Relaxed structures from a DFT study of interstitial F in a stack of orthorhombic Hf0.5Zr0.5O2 between W(001) electrodes

They can include metastable forms and reference structures, such as a clean host or a free molecule. Learned potentials proposed many of the starting structures, and made any amorphous part.

A periodic cell (FHf30O120W78Zr30), relaxed in r2SCAN:
259
Lattice="11.3919 0 0 0.3881 11.6729 0 0.2704 -0.4301 26.0584" pbc="T T T"
W 10.182 6.906 0.025
W 9.465 11.422 0.04
W 10.855 2.385 0.073
W 3.966 3.281 0.071
W 8.294 4.202 0.052
W 11.254 0.162 1.444
W 8.669 1.98 1.42
W 1.698 2.875 1.447
W 6.134 3.768 1.444
W 10.542 4.676 1.427
W 7.972 6.473 1.446
W 9.798 9.137 1.426
W 2.791 10.013 1.417
W 7.23 10.936 1.406
W 4.215 1.075 1.523
W 3.581 5.521 1.493
W 0.978 7.374 1.451
W 5.42 8.289 1.477
W 6.471 1.522 3.037
W 3.194 7.783 3.042
W 5.008 10.479 3.035
W 2.059 0.615 3.085
W 10.89 2.43 3.082
W 3.898 3.316 3.106
W 8.332 4.226 3.1
W 1.33 5.098 3.056
W 5.777 6.018 3.066
W 10.167 6.913 3.088
W 7.609 8.702 3.066
W 0.625 9.588 3.082
W 9.448 11.383 3.064
W 7.233 10.95 4.506
W 11.27 0.171 4.592
W 4.266 1.059 4.579
W 8.686 1.982 4.573
W 1.705 2.862 4.586
W 6.116 3.768 4.576
W 10.507 4.68 4.606
W 3.539 5.549 4.62
W 7.964 6.474 4.631
W 0.982 7.344 4.603
W 5.393 8.234 4.608
W 9.826 9.149 4.62
W 2.821 10.04 4.579
W 6.509 1.554 6.17
W 10.894 2.438 6.19
W 3.89 3.32 6.227
W 1.288 5.051 6.208
W 5.765 5.945 6.19
W 3.179 7.795 6.175
W 7.618 8.768 6.199
W 0.671 9.612 6.212
W 5.018 10.449 6.165
W 9.441 11.374 6.163
W 2.068 0.596 6.26
W 8.269 4.232 6.258
W 10.16 6.916 6.27
W 7.216 11.013 7.458
W 4.317 1.045 7.561
W 1.686 2.844 7.649
W 11.116 0.133 7.668
W 8.91 1.997 7.681
W 5.998 3.673 7.672
W 10.347 4.689 7.724
W 1.015 7.349 7.657
W 5.358 7.95 7.734
W 2.918 9.949 7.693
W 3.479 5.561 7.813
W 8.021 6.873 7.809
W 10.134 9.167 7.914
O 1.928 6.268 9.243
O 9.889 0.999 9.316
O 4.512 6.861 9.253
O 7.091 11.082 9.364
O 4.378 0.907 9.57
O 0.962 2.486 9.639
O 5.837 3.233 9.625
O 10.965 4.859 9.739
O 3.148 10.292 9.662
Hf 2.367 0.682 9.773
F 7.113 5.449 9.762
O 9.682 9.757 9.812
Hf 7.735 9.253 10.028
Hf 6.326 1.278 10.243
Hf 1.683 4.399 10.187
Hf 10.336 2.823 10.277
Hf 5.112 5.068 10.261
Hf 9.11 5.919 10.298
Hf 4.258 8.742 10.353
Hf 0.908 7.537 10.558
Hf 11.018 11.147 10.557
O 3.417 4.515 11.349
O 6.014 9.121 11.27
O 1.107 -0.098 11.381
O 7.851 2.181 11.408
O 10.485 6.944 11.401
O 11.797 9.272 11.438
O 2.665 1.93 11.526
O 9.39 4.218 11.522
O 2.677 8.11 11.568
O 7.476 11.344 11.626
O 4.962 6.745 11.651
O 10.412 1.363 11.793
O 0.511 3.56 11.891
O 1.377 5.951 11.852
O 8.298 8.548 11.933
O 5.263 1.322 12.072
O 5.754 4.102 12.138
O 7.805 6.005 12.121
O 3.947 10.398 12.079
O 10.01 10.714 12.33
Zr 0.968 1.662 12.701
Zr 4.124 2.87 12.714
Zr 7.661 3.962 12.743
Zr 2.096 9.961 12.729
Zr 8.485 0.669 12.773
Zr 3.299 6.273 12.804
Zr 6.604 7.515 12.762
Zr 10.111 8.716 12.787
Zr 5.776 10.974 12.762
Zr 11.008 5.18 12.867
O 1.082 -0.058 13.962
O 2.61 2.112 14.049
O 7.95 2.314 14.049
O 3.455 4.602 14
O 10.416 6.948 13.966
O 0.565 9.106 14.031
O 5.942 9.259 13.979
O 7.092 -0.216 14.125
O 9.491 4.441 14.063
O 5.017 6.764 14.123
O 2.563 7.323 14.425
O 11.552 2.651 14.469
O 0.826 5.257 14.541
O 4.633 0.24 14.568
O 9.767 0.616 14.581
O 5.249 2.899 14.607
O 7.057 4.923 14.626
O 7.71 7.58 14.58
O 9.514 9.536 14.649
O 3.198 9.889 14.603
Hf 2.748 0.221 15.321
Hf 6.32 1.346 15.344
Hf 9.68 2.579 15.31
Hf 1.878 3.644 15.322
Hf 5.161 4.894 15.335
Hf 8.738 6.001 15.302
Hf 0.671 7.298 15.299
Hf 4.29 8.343 15.333
Hf 7.586 9.6 15.316
Hf 11.199 10.699 15.257
O 0.932 -0.263 16.544
O 10.307 6.748 16.467
O 2.473 1.905 16.566
O 7.854 2.1 16.59
O 9.385 4.264 16.575
O 3.382 4.408 16.562
O 11.84 8.927 16.637
O 5.803 9.092 16.555
O 7.321 11.254 16.596
O 4.914 6.586 16.651
O 0.713 3.657 17.043
O 1.355 6.322 17.049
O 10.071 10.7 16.995
O 5.185 1.345 17.093
O 10.315 1.666 17.06
O 5.821 3.998 17.139
O 7.661 6.021 17.134
O 3.132 8.34 17.066
O 8.224 8.66 17.079
O 3.74 10.98 17.107
Zr 8.622 0.529 17.824
Zr 10.997 5.196 17.76
Zr 10.085 8.709 17.831
Zr 0.801 1.588 17.861
Zr 4.11 2.876 17.895
Zr 7.707 3.976 17.875
Zr 3.203 6.342 17.893
Zr 6.537 7.556 17.877
Zr 2.044 9.874 17.9
Zr 5.63 11.004 17.855
O 10.416 6.973 18.963
O 7.049 -0.155 19.101
O 1.159 -0.05 19.126
O 2.568 2.185 19.122
O 9.532 4.459 19.132
O 3.534 4.662 19.115
O 5.941 9.342 19.128
O 7.983 2.317 19.183
O 5.082 6.867 19.273
O 0.563 9.164 19.357
O 9.8 0.612 19.504
O 0.854 5.265 19.533
O 9.459 9.794 19.452
O 4.66 0.326 19.619
O 11.518 2.614 19.581
O 7.835 7.675 19.588
O 3.34 9.845 19.621
O 5.272 2.908 19.706
O 7.07 4.965 19.68
O 2.644 7.312 19.661
Hf 0.667 7.221 20.235
Hf 8.838 6.087 20.319
Hf 7.605 9.683 20.255
Hf 2.821 0.071 20.445
Hf 6.441 1.346 20.43
Hf 9.652 2.569 20.41
Hf 1.791 3.65 20.358
Hf 5.146 5.01 20.376
Hf 4.351 8.368 20.613
Hf 11.126 10.762 20.561
O 10.41 6.707 21.434
O 7.556 11.199 21.603
O 2.534 1.833 21.654
O 9.462 4.326 21.73
O 3.281 4.444 21.655
O 6.181 8.937 21.723
O 1.467 11.22 21.689
O 7.938 2.214 21.779
O 10.295 1.04 21.873
O 4.857 6.524 21.891
O 10.42 9.565 21.925
O 0.567 3.435 22.033
O 5.784 3.909 22.034
O 7.683 6.269 22.027
O 1.319 6.443 21.993
O 5.261 1.198 22.119
O 4.101 10.798 22.102
O 3.114 8.286 22.273
Zr 4.158 2.793 22.556
Zr 7.604 4.31 22.723
Zr 0.779 1.354 22.751
Zr 11.177 5.317 22.776
Zr 3.057 6.295 23.036
Zr 6.022 10.967 22.977
Zr 6.411 7.42 23.335
Zr 8.879 1.227 23.499
Zr 2.856 9.881 23.617
Zr 10.196 8.929 23.903
O 6.951 0.653 24.03
O 1.508 5.054 23.999
O 8.047 8.471 23.965
O 0.928 9.209 24.015
O 1.924 0.294 24.098
O 6.585 5.435 24.132
O 10.358 6.638 24.102
O 5.189 9.376 24.109
O 9.768 11.003 24.09
O 10.847 1.897 24.204
O 8.499 3.259 24.207
O 3.801 3.357 24.337
W 6.439 0.814 25.904
W 1.746 5.004 25.908
W 5.162 10.2 25.922
W 2.406 0.095 26.028
W 5.984 5.807 25.954
W 3.621 7.117 25.972
W 7.833 8.253 26.019
W 0.919 9.178 26.029

A periodic cell (FHf30O120W78Zr30), relaxed in r2SCAN:
259
Lattice="11.3919 0 0 0.3881 11.6729 0 0.2704 -0.4301 26.0584" pbc="T T T"
W 8.275 4.146 0.047
W 10.174 6.849 0.031
W 9.457 11.363 0.045
W 10.853 2.333 0.073
W 3.943 3.227 0.081
W 11.243 0.108 1.448
W 8.659 1.922 1.407
W 10.53 4.623 1.424
W 7.958 6.424 1.445
W 9.788 9.08 1.429
W 2.783 9.964 1.446
W 7.222 10.889 1.428
W 1.686 2.824 1.461
W 6.121 3.715 1.466
W 3.566 5.467 1.497
W 0.964 7.329 1.463
W 5.411 8.25 1.479
W 4.21 1.038 1.552
W 2.051 0.568 3.098
W 6.458 1.464 3.051
W 10.877 2.377 3.083
W 3.889 3.269 3.124
W 8.311 4.163 3.082
W 1.319 5.05 3.059
W 5.758 5.967 3.054
W 10.151 6.856 3.087
W 3.171 7.739 3.063
W 7.595 8.644 3.076
W 0.6 9.531 3.105
W 4.995 10.442 3.056
W 9.43 11.317 3.075
W 11.261 0.11 4.596
W 4.265 1.022 4.617
W 8.665 1.892 4.551
W 1.711 2.812 4.604
W 6.088 3.706 4.625
W 10.509 4.615 4.586
W 3.513 5.519 4.621
W 7.938 6.399 4.624
W 0.947 7.297 4.633
W 5.373 8.208 4.599
W 9.788 9.07 4.637
W 2.801 9.993 4.601
W 7.213 10.877 4.556
W 5.695 5.957 6.14
W 6.487 1.487 6.203
W 10.873 2.356 6.171
W 8.286 4.11 6.181
W 1.304 5.023 6.212
W 3.148 7.756 6.212
W 7.584 8.627 6.227
W 4.987 10.433 6.184
W 9.43 11.308 6.167
W 2.072 0.567 6.277
W 3.904 3.315 6.269
W 10.102 6.836 6.291
W 0.649 9.543 6.256
W 7.208 10.837 7.514
W 4.331 1.096 7.619
W 10.433 4.475 7.634
W 11.162 0.109 7.685
W 8.841 1.875 7.665
W 1.702 2.817 7.666
W 7.667 6.106 7.703
W 5.312 8.118 7.678
W 2.897 9.981 7.727
W 6.079 3.918 7.848
W 3.474 5.58 7.819
W 0.816 7.21 7.771
W 10.023 9.317 7.817
O 9.914 1.007 9.292
O 2.091 6.136 9.323
O 4.7 7.002 9.291
O 7.594 11.518 9.305
Hf 9.845 6.348 9.501
O 4.439 0.906 9.619
O 0.889 2.402 9.633
F 8.089 7.546 9.643
O 11.135 4.693 9.679
O 3.11 10.311 9.688
Hf 2.369 0.732 9.767
O 5.951 3.415 9.789
O 9.741 9.711 9.812
Hf 7.752 9.692 10.241
Hf 6.34 1.449 10.257
Hf 10.204 2.896 10.317
Hf 1.804 4.213 10.317
Hf 4.301 8.796 10.365
Hf 5.522 5.326 10.48
Hf 11.067 11.18 10.532
Hf 1.07 7.53 10.592
O 3.624 4.675 11.274
O 6.016 9.233 11.309
O 1.142 0.005 11.396
O 2.635 2.227 11.415
O 7.983 2.257 11.379
O 10.598 7.023 11.387
O 0.477 9.33 11.395
O 9.401 4.494 11.466
O 2.724 8.197 11.65
O 7.448 11.354 11.606
O 7.225 5.955 11.662
O 4.875 6.994 11.707
O 10.415 1.386 11.802
O 0.438 3.581 11.923
O 1.435 5.918 11.871
O 5.293 1.385 12.112
O 8.291 8.621 12.081
O 3.929 10.559 12.097
O 5.788 4.082 12.29
O 9.994 10.741 12.28
Zr 0.957 1.726 12.701
Zr 4.148 2.96 12.706
Zr 7.755 4.058 12.686
Zr 10.938 5.303 12.73
Zr 10.174 8.747 12.745
Zr 2.096 10.027 12.722
Zr 8.516 0.705 12.787
Zr 3.309 6.327 12.822
Zr 6.612 7.576 12.758
Zr 5.738 11.039 12.808
O 1.054 -0.022 13.967
O 2.614 2.124 14.004
O 7.958 2.366 14.015
O 9.495 4.5 14.019
O 3.445 4.624 13.985
O 10.374 6.987 13.955
O 0.573 9.121 14.011
O 5.917 9.302 13.999
O 7.1 -0.172 14.11
O 5.033 6.772 14.143
O 11.56 2.643 14.499
O 0.793 5.285 14.531
O 2.576 7.339 14.474
O 4.641 0.271 14.608
O 9.754 0.637 14.569
O 7.09 4.984 14.571
O 7.701 7.587 14.573
O 9.531 9.571 14.639
O 3.196 9.916 14.605
O 5.224 2.929 14.671
Hf 2.734 0.252 15.316
Hf 6.328 1.388 15.344
Hf 9.68 2.614 15.296
Hf 1.864 3.695 15.293
Hf 5.186 4.923 15.317
Hf 8.756 6.033 15.318
Hf 0.67 7.292 15.285
Hf 4.298 8.369 15.338
Hf 7.606 9.622 15.299
Hf 11.203 10.713 15.255
O 0.938 -0.232 16.544
O 2.488 1.94 16.545
O 3.383 4.453 16.545
O 10.319 6.78 16.478
O 7.865 2.133 16.576
O 9.396 4.291 16.558
O 11.853 8.952 16.62
O 5.815 9.12 16.558
O 7.341 11.276 16.581
O 4.933 6.612 16.657
O 10.316 1.691 17.047
O 0.73 3.682 17.046
O 10.085 10.719 17
O 5.216 1.369 17.118
O 5.832 4.035 17.138
O 7.671 6.037 17.14
O 1.356 6.35 17.058
O 3.154 8.365 17.086
O 8.237 8.675 17.065
O 3.742 11.013 17.109
Zr 8.626 0.55 17.811
Zr 0.81 1.609 17.842
Zr 11.009 5.214 17.763
Zr 10.101 8.722 17.822
Zr 5.641 11.02 17.838
Zr 4.108 2.906 17.863
Zr 7.715 3.994 17.873
Zr 3.215 6.357 17.884
Zr 6.539 7.578 17.871
Zr 2.049 9.893 17.89
O 10.418 6.987 18.968
O 7.059 -0.149 19.093
O 1.153 -0.034 19.129
O 2.576 2.195 19.101
O 9.536 4.469 19.126
O 3.534 4.671 19.106
O 5.942 9.354 19.124
O 7.987 2.327 19.175
O 5.088 6.873 19.273
O 0.571 9.171 19.344
O 9.799 0.618 19.496
O 0.85 5.272 19.544
O 9.467 9.793 19.457
O 4.668 0.321 19.621
O 11.519 2.62 19.569
O 7.835 7.681 19.587
O 3.335 9.848 19.618
O 5.267 2.915 19.701
O 7.075 4.966 19.685
O 2.648 7.309 19.671
Hf 0.669 7.231 20.238
Hf 7.608 9.688 20.248
Hf 1.793 3.648 20.347
Hf 8.837 6.094 20.317
Hf 2.825 0.074 20.43
Hf 6.436 1.352 20.416
Hf 9.656 2.567 20.406
Hf 5.147 5.011 20.369
Hf 4.349 8.371 20.605
Hf 11.131 10.766 20.551
O 10.406 6.707 21.438
O 2.529 1.83 21.636
O 7.566 11.195 21.605
O 9.46 4.322 21.729
O 3.276 4.446 21.654
O 6.186 8.938 21.723
O 1.478 11.201 21.699
O 7.941 2.204 21.771
O 10.297 1.02 21.865
O 4.857 6.523 21.891
O 10.441 9.554 21.922
O 0.559 3.423 22.024
O 5.783 3.907 22.03
O 7.681 6.263 22.03
O 1.31 6.453 22.004
O 5.267 1.192 22.112
O 4.104 10.799 22.091
O 3.113 8.285 22.268
Zr 4.157 2.782 22.54
Zr 0.777 1.349 22.748
Zr 7.604 4.299 22.718
Zr 11.175 5.307 22.77
Zr 3.053 6.292 23.023
Zr 6.021 10.952 22.966
Zr 6.407 7.408 23.334
Zr 8.867 1.194 23.491
Zr 2.828 9.899 23.581
Zr 10.196 8.901 23.883
O 6.939 0.626 24.036
O 1.512 5.028 23.99
O 8.044 8.448 23.974
O 0.919 9.195 24.014
O 1.924 0.302 24.1
O 6.579 5.421 24.129
O 10.354 6.614 24.106
O 5.177 9.363 24.101
O 9.75 10.966 24.093
O 10.831 1.862 24.203
O 8.476 3.224 24.202
O 3.785 3.266 24.337
W 6.421 0.758 25.914
W 1.737 4.971 25.898
W 5.131 10.171 25.915
W 2.425 0.031 26.024
W 5.966 5.77 25.953
W 3.598 7.064 25.987
W 7.821 8.227 26.031
W 0.934 9.155 26.031
